Relaxed surfaces of WPd12 (Im-3)

Miller indices refer to the conventional cell with roughly a = 7.5 Å. A slab's termination, or an adsorbate's site, needn't be the most stable one. Unless it was free, the lattice is the bulk crystal's, which may come from another functional.

A (110) slab with H added as an adsorbate (HPd24W2), relaxed in RPBE with the first 13 atoms held:
27
Lattice="6.5106 0 0 -2.1702 6.1383 0 0 0 24.3964" pbc="T T F"
Pd 6.017 0.349 6.299
Pd 2.773 2.643 6.281
Pd 2.112 0.189 7.217
Pd 4.866 4.084 7.217
Pd 0.531 2.462 7.818
Pd 2.196 4.817 7.818
Pd 4.392 1.498 8.193
W 0 0 8.833
Pd -0.045 4.636 9.485
Pd 2.125 1.316 9.809
Pd 3.808 3.696 9.809
Pd -0.532 2.066 10.46
Pd 2.215 5.951 10.46
Pd -1.653 5.77 11.439
Pd 1.637 3.446 11.554
Pd 2.679 1.002 12.524
Pd 4.284 3.269 12.528
Pd 0.015 1.753 13.18
Pd 2.692 5.532 13.184
Pd 0.017 4.593 13.511
W 2.142 3.071 14.088
Pd 4.221 1.627 14.845
Pd 1.662 0.667 15.169
Pd 4.292 4.397 15.188
Pd 0.104 2.856 15.726
Pd 1.69 5.101 15.747
H 3.271 5.01 16.426

A (110) slab with H added as an adsorbate (HPd24W2), relaxed in RPBE with the first 13 atoms held:
27
Lattice="6.5106 0 0 -2.1702 6.1383 0 0 0 24.3964" pbc="T T F"
Pd 0.112 2.851 6.175
Pd 1.69 5.082 6.175
Pd 1.652 0.657 6.738
Pd 4.271 4.361 6.738
Pd 4.233 1.611 7.046
W 2.157 3.078 7.802
Pd 0.017 4.592 8.384
Pd 0.027 1.744 8.723
Pd 2.705 5.531 8.723
Pd 2.702 1.003 9.374
Pd 4.295 3.256 9.374
Pd 1.638 3.445 10.35
Pd -1.638 5.762 10.46
Pd -0.529 2.064 11.444
Pd 2.218 5.949 11.444
Pd 2.119 1.31 12.099
Pd 3.811 3.703 12.099
Pd -0.026 4.622 12.415
W 6.502 0.006 13.059
Pd 4.384 1.504 13.722
Pd 0.528 2.453 14.077
Pd 2.204 4.823 14.077
Pd 2.123 0.186 14.727
Pd 4.873 4.075 14.727
Pd 6.017 0.349 15.633
Pd 2.742 2.665 15.636
H -1.197 5.45 15.894

A (110) slab with H added as an adsorbate (HPd24W2), relaxed in RPBE with the first 13 atoms held:
27
Lattice="6.5106 0 0 -2.1702 6.1383 0 0 0 24.3964" pbc="T T F"
Pd 0.112 2.851 6.175
Pd 1.69 5.082 6.175
Pd 1.652 0.657 6.738
Pd 4.271 4.361 6.738
Pd 4.233 1.611 7.046
W 2.157 3.078 7.802
Pd 0.017 4.592 8.384
Pd 0.027 1.744 8.723
Pd 2.705 5.531 8.723
Pd 2.702 1.003 9.374
Pd 4.295 3.256 9.374
Pd 1.638 3.445 10.35
Pd -1.638 5.762 10.46
Pd -0.527 2.058 11.451
Pd 2.218 5.946 11.457
Pd 2.127 1.314 12.089
Pd 3.817 3.696 12.082
Pd -0.027 4.606 12.414
W 0.009 0.007 13.061
Pd 4.393 1.494 13.722
Pd 0.532 2.417 14.11
Pd 2.187 4.801 14.084
Pd 2.122 0.19 14.673
Pd 4.902 4.064 14.685
Pd 6.005 0.285 15.626
H 3.289 4.473 15.629
Pd 2.77 2.646 15.684

A (110) slab with H added as an adsorbate (HPd24W2), relaxed in RPBE with the first 13 atoms held:
27
Lattice="6.5106 0 0 -2.1702 6.1383 0 0 0 24.3964" pbc="T T F"
Pd 6.017 0.349 6.299
Pd 2.773 2.643 6.281
Pd 2.112 0.189 7.217
Pd 4.866 4.084 7.217
Pd 0.531 2.462 7.818
Pd 2.196 4.817 7.818
Pd 4.392 1.498 8.193
W 0 0 8.833
Pd -0.045 4.636 9.485
Pd 2.125 1.316 9.809
Pd 3.808 3.696 9.809
Pd -0.532 2.066 10.46
Pd 2.215 5.951 10.46
Pd -1.64 5.763 11.444
Pd 1.638 3.445 11.558
Pd 2.702 1.005 12.524
Pd 4.294 3.255 12.524
Pd 0.045 1.744 13.168
Pd 2.711 5.514 13.168
Pd 0.026 4.585 13.521
W 2.139 3.091 14.113
Pd 4.307 1.558 14.812
Pd 1.686 0.683 15.153
Pd 4.258 4.321 15.153
Pd 0.101 2.837 15.752
Pd 1.7 5.097 15.752
H 5.036 1.043 16.175

A (110) slab with O2H added as an adsorbate (HO2Pd24W2), relaxed in RPBE with the first 13 atoms held:
29
Lattice="6.5106 0 0 -2.1702 6.1383 0 0 0 24.3964" pbc="T T F"
Pd 0.112 2.851 6.175
Pd 1.69 5.082 6.175
Pd 1.652 0.657 6.738
Pd 4.271 4.361 6.738
Pd 4.233 1.611 7.046
W 2.157 3.078 7.802
Pd 0.017 4.592 8.384
Pd 0.027 1.744 8.723
Pd 2.705 5.531 8.723
Pd 2.702 1.003 9.374
Pd 4.295 3.256 9.374
Pd 1.638 3.445 10.35
Pd -1.638 5.762 10.46
Pd -0.523 2.069 11.438
Pd 2.216 5.944 11.436
Pd 2.111 1.318 12.096
Pd 3.801 3.705 12.091
Pd -0.021 4.615 12.417
W 6.503 0.006 13.074
Pd 4.401 1.487 13.654
Pd 0.547 2.464 14.122
Pd 2.192 4.776 14.101
Pd 2.074 0.189 14.675
Pd 4.854 4.11 14.673
Pd 5.948 0.372 15.659
Pd 2.874 2.582 15.676
O 4.23 1.36 16.731
O 4.518 1.781 18.121
H 3.965 1.139 18.611

A (110) slab with O2H added as an adsorbate (HO2Pd24W2), relaxed in RPBE with the first 13 atoms held:
29
Lattice="6.5106 0 0 -2.1702 6.1383 0 0 0 24.3964" pbc="T T F"
Pd 0.112 2.851 6.175
Pd 1.69 5.082 6.175
Pd 1.652 0.657 6.738
Pd 4.271 4.361 6.738
Pd 4.233 1.611 7.046
W 2.157 3.078 7.802
Pd 0.017 4.592 8.384
Pd 0.027 1.744 8.723
Pd 2.705 5.531 8.723
Pd 2.702 1.003 9.374
Pd 4.295 3.256 9.374
Pd 1.638 3.445 10.35
Pd -1.638 5.762 10.46
Pd -0.528 2.06 11.442
Pd 2.217 5.947 11.445
Pd 2.119 1.314 12.093
Pd 3.808 3.7 12.086
Pd -0.028 4.618 12.413
W 0.002 0.001 13.093
Pd 4.401 1.491 13.685
Pd 0.556 2.465 14.096
Pd 2.195 4.777 14.083
Pd 2.111 0.191 14.678
Pd 4.859 4.086 14.672
Pd 5.973 0.356 15.614
Pd 2.805 2.623 15.694
O 3.577 2.064 17.433
O 4.936 1.503 17.507
H 5.457 2.303 17.724

A (110) slab with O2H added as an adsorbate (HO2Pd24W2), relaxed in RPBE with the first 13 atoms held:
29
Lattice="6.5106 0 0 -2.1702 6.1383 0 0 0 24.3964" pbc="T T F"
Pd 0.112 2.851 6.175
Pd 1.69 5.082 6.175
Pd 1.652 0.657 6.738
Pd 4.271 4.361 6.738
Pd 4.233 1.611 7.046
W 2.157 3.078 7.802
Pd 0.017 4.592 8.384
Pd 0.027 1.744 8.723
Pd 2.705 5.531 8.723
Pd 2.702 1.003 9.374
Pd 4.295 3.256 9.374
Pd 1.638 3.445 10.35
Pd -1.638 5.762 10.46
Pd -0.534 2.054 11.428
Pd 2.21 5.944 11.442
Pd 2.119 1.31 12.076
Pd 3.807 3.715 12.104
Pd -0.045 4.608 12.417
W 4.334 6.125 13.098
Pd 4.398 1.517 13.661
Pd 0.606 2.49 14.056
Pd 2.209 4.847 14.095
Pd 2.124 0.181 14.653
Pd 4.874 4.097 14.739
Pd 6.014 0.468 15.6
Pd 2.735 2.619 15.634
O 4.354 3.168 16.819
O 5.145 1.979 17.34
H -0.628 2.47 17.756
